Relaxed structures: Ibam Ba2ZnBi2(110) on R-3m RbTmS2(0001)

2 cells of Ba2ZnBi2(110) on 8 of RbTmS2(0001), with [001] along [1-100]; the film is strained by −1.3% and −2.8% in the plane and +1.6% along its normal. The learned potential PET-MAD placed the film on the substrate, for up to three pairs of terminations. DFT then relaxed up to 6 Å on each side of the interface, with the rest of the substrate held and the rest of the film rigid, and the same atoms of each slab alone.

The interface (32 Ba, 32 Bi, 24 Rb, 48 S, 24 Tm and 16 Zn atoms), relaxed in r2SCAN+rVV10:
176
Lattice="-5.9726 -3.4483 0 7.9634 -13.7931 0 0 0 64" pbc="T T F"
Rb 3.96 -13.806 7.448
Rb 1.97 -10.357 7.448
Rb -0.021 -6.909 7.448
Rb -2.012 -3.461 7.448
S 1.988 -14.941 9.534
S 5.967 -14.944 9.516
S -0.002 -11.493 9.534
S 3.976 -11.495 9.516
S -1.993 -8.045 9.534
S 1.986 -8.047 9.516
S -3.984 -4.596 9.534
S -0.005 -4.599 9.516
Tm 3.961 -16.102 11.033
Tm 1.97 -12.654 11.033
Tm 5.982 -12.639 11.002
Tm -0.021 -9.206 11.033
Tm 3.991 -9.191 11.002
Tm -2.012 -5.757 11.033
Tm 2 -5.742 11.002
Tm 0.009 -2.294 11.002
S 3.99 -13.785 12.527
S 7.949 -13.799 12.527
S 5.958 -10.35 12.527
S 2 -10.337 12.527
S 0.009 -6.889 12.527
S 3.968 -6.902 12.527
S 1.977 -3.454 12.527
S -1.982 -3.44 12.527
Rb 1.991 -14.942 14.85
Rb 0 -11.494 14.85
Rb 3.982 -11.494 14.85
Rb -1.991 -8.046 14.85
Rb 1.991 -8.046 14.85
Rb -3.982 -4.598 14.85
Rb 0 -4.598 14.85
Rb -1.991 -1.149 14.85
S 1.991 -12.644 17.199
S 5.973 -12.644 17.199
S 0 -9.195 17.199
S 3.982 -9.195 17.199
S -1.991 -5.747 17.199
S 1.991 -5.747 17.199
S -3.982 -2.299 17.199
S 0 -2.299 17.199
Tm 3.982 -13.793 18.652
Tm 1.991 -10.345 18.652
Tm 5.973 -10.345 18.652
Tm 0 -6.896 18.652
Tm 3.982 -6.897 18.652
Tm -1.991 -3.448 18.652
Tm 1.991 -3.448 18.652
Tm 0 0 18.652
S 1.991 -14.942 20.105
S 0 -11.494 20.105
S 3.982 -11.494 20.105
S -1.991 -8.046 20.105
S 1.991 -8.046 20.105
S -3.982 -4.598 20.105
S 0 -4.598 20.105
S -1.991 -1.149 20.105
Rb 1.991 -12.644 22.455
Rb 5.973 -12.644 22.455
Rb 0 -9.195 22.455
Rb 3.982 -9.195 22.455
Rb -1.991 -5.747 22.455
Rb 1.991 -5.747 22.455
Rb -3.982 -2.299 22.455
Rb 0 -2.299 22.455
S 4.009 -13.81 24.835
S 1.989 -10.353 24.788
S 5.967 -10.36 24.805
S -1.991 -10.336 24.831
S -0.015 -6.904 24.845
S -0.001 -0.023 24.838
S 1.997 -3.476 24.877
S -1.965 -3.438 24.877
Tm 0 -11.51 26.224
Tm 3.973 -11.494 26.247
Tm 1.996 -14.938 26.269
Tm 5.978 -14.927 26.325
Tm -1.974 -8.081 26.348
Tm 1.995 -8.068 26.258
Tm -3.967 -4.604 26.279
Tm 0.018 -4.627 26.314
S 1.989 -12.655 27.661
S 3.943 -9.214 27.733
S -1.962 -5.779 27.728
S 6 -12.616 27.76
S 0.057 -9.227 27.761
S 1.967 -5.821 27.793
S -4.013 -2.317 27.754
S 0.033 -2.222 27.836
Rb 0.008 -11.658 29.896
Rb -1.983 -3.536 29.855
Rb -3.809 -6.972 30.029
Ba 1.969 -16.845 30.121
Rb 3.872 -11.702 30.069
Ba 1.317 -7.77 30.34
Bi 4.98 -14.506 31.878
Bi -1.919 -9.314 31.873
Bi 2.465 -10.068 33.123
Bi -4.528 -4.922 33.082
Ba -0.317 -12.171 33.396
Ba -1.337 -3.533 33.388
Zn 3.582 -15.997 33.667
Zn 6.938 -14.087 33.772
Zn 0.004 -8.908 33.776
Zn 2.712 -7.337 33.783
Bi 0.305 -6.305 34.593
Bi 1.264 -14.947 34.657
Ba 4.032 -12.844 34.972
Ba -2.918 -7.622 34.953
Bi -1.259 -10.51 36.124
Bi -2.242 -1.905 36.138
Ba 1.759 -8.841 36.78
Ba -5.209 -3.668 36.78
Ba 0.384 -13.326 37.734
Ba -0.612 -4.706 37.734
Bi 3.37 -11.595 38.45
Bi -3.598 -6.423 38.45
Ba 5.078 -14.591 39.502
Ba -1.89 -9.419 39.502
Bi 1.808 -15.833 39.918
Bi 0.813 -7.213 39.918
Zn 2.243 -13.125 40.566
Zn 5.235 -11.391 40.57
Zn -1.733 -6.219 40.57
Zn 1.248 -4.504 40.566
Bi -0.298 -12.126 41.213
Bi -1.293 -3.505 41.213
Ba 2.403 -9.924 41.633
Ba -4.565 -4.752 41.633
Bi 4.109 -12.918 42.683
Bi -2.86 -7.745 42.683
Ba 1.123 -14.635 43.398
Ba 0.127 -6.015 43.398
Ba -1.248 -10.5 44.352
Ba -2.244 -1.879 44.352
Bi 1.738 -8.769 45.068
Bi -5.23 -3.596 45.068
Ba 3.446 -11.765 46.12
Ba -3.522 -6.592 46.12
Bi 0.176 -13.007 46.536
Bi -0.819 -4.386 46.536
Zn 0.611 -10.299 47.184
Zn 3.603 -8.565 47.188
Zn -3.365 -3.392 47.188
Zn -0.384 -1.678 47.184
Bi 5.038 -14.472 47.831
Bi -1.929 -9.3 47.831
Ba 1.766 -15.719 48.251
Ba 0.771 -7.098 48.251
Bi 2.477 -10.091 49.301
Bi -4.491 -4.919 49.301
Ba -0.509 -11.809 50.017
Ba -1.505 -3.188 50.017
Ba 4.088 -12.846 50.971
Ba -2.88 -7.674 50.971
Bi 1.105 -14.574 51.662
Bi 0.11 -5.953 51.662
Ba 1.854 -8.985 52.773
Ba -5.114 -3.813 52.773
Bi -1.43 -10.188 53.151
Bi -2.425 -1.567 53.151
Zn 2.935 -14.405 53.773
Zn 6.014 -12.627 53.771
Zn -0.954 -7.454 53.771
Zn 1.939 -5.784 53.773
Bi 3.432 -11.707 54.499
Bi -3.536 -6.535 54.499
Ba 0.155 -12.938 54.837
Ba -0.84 -4.317 54.837
Bi 1.883 -15.919 55.93
Bi 0.887 -7.298 55.93
Ba 4.833 -14.132 56.427
Ba -2.135 -8.959 56.427

The strained slab of Ibam Ba2ZnBi2(110) alone (32 Ba, 32 Bi and 16 Zn atoms), relaxed in r2SCAN+rVV10:
80
Lattice="-5.9726 -3.4483 0 7.9634 -13.7931 0 0 0 38.4" pbc="T T F"
Ba 2.03 -16.194 6.684
Ba 1.034 -7.573 6.684
Bi 4.996 -14.433 7.179
Bi -1.973 -9.261 7.178
Ba -0.276 -12.204 8.288
Ba -1.27 -3.583 8.288
Bi 2.437 -10.007 8.628
Bi -4.529 -4.834 8.63
Zn 3.922 -15.93 9.32
Zn 6.827 -14.252 9.321
Zn -0.142 -9.08 9.32
Zn 2.925 -7.309 9.32
Bi 1.318 -14.96 9.918
Bi 0.322 -6.339 9.918
Ba 4.018 -12.737 10.297
Ba -2.95 -7.565 10.298
Bi -1.207 -10.592 11.439
Bi -2.202 -1.971 11.439
Ba 1.778 -8.87 12.108
Ba -5.19 -3.697 12.108
Ba 0.403 -13.355 13.062
Ba -0.592 -4.735 13.062
Bi 3.389 -11.624 13.778
Bi -3.579 -6.452 13.778
Ba 5.097 -14.62 14.83
Ba -1.871 -9.448 14.83
Bi 1.827 -15.862 15.246
Bi 0.832 -7.242 15.246
Zn 2.262 -13.154 15.894
Zn 5.254 -11.42 15.898
Zn -1.714 -6.248 15.898
Zn 1.267 -4.533 15.894
Bi -0.278 -12.155 16.541
Bi -1.274 -3.534 16.541
Ba 2.422 -9.953 16.961
Ba -4.546 -4.781 16.961
Bi 4.128 -12.947 18.011
Bi -2.84 -7.774 18.011
Ba 1.142 -14.664 18.726
Ba 0.147 -6.044 18.726
Ba -1.229 -10.529 19.68
Ba -2.224 -1.908 19.68
Bi 1.757 -8.798 20.396
Bi -5.211 -3.625 20.396
Ba 3.465 -11.794 21.448
Ba -3.503 -6.621 21.448
Bi 0.196 -13.036 21.865
Bi -0.8 -4.415 21.865
Zn 0.631 -10.328 22.512
Zn 3.622 -8.594 22.516
Zn -3.346 -3.421 22.516
Zn -0.365 -1.707 22.512
Bi 5.058 -14.501 23.159
Bi -1.91 -9.329 23.159
Ba 1.786 -15.748 23.579
Ba 0.79 -7.127 23.579
Bi 2.496 -10.12 24.629
Bi -4.472 -4.948 24.629
Ba -0.49 -11.838 25.345
Ba -1.485 -3.217 25.345
Ba 4.107 -12.875 26.299
Ba -2.861 -7.703 26.299
Bi 1.124 -14.603 26.99
Bi 0.129 -5.982 26.99
Ba 1.873 -9.014 28.101
Ba -5.095 -3.842 28.101
Bi -1.41 -10.217 28.479
Bi -2.406 -1.596 28.479
Zn 2.954 -14.434 29.101
Zn 6.033 -12.656 29.099
Zn -0.935 -7.483 29.099
Zn 1.959 -5.813 29.101
Bi 3.452 -11.736 29.827
Bi -3.516 -6.564 29.827
Ba 0.175 -12.967 30.165
Ba -0.821 -4.346 30.165
Bi 1.902 -15.948 31.259
Bi 0.907 -7.327 31.259
Ba 4.852 -14.161 31.755
Ba -2.115 -8.988 31.755
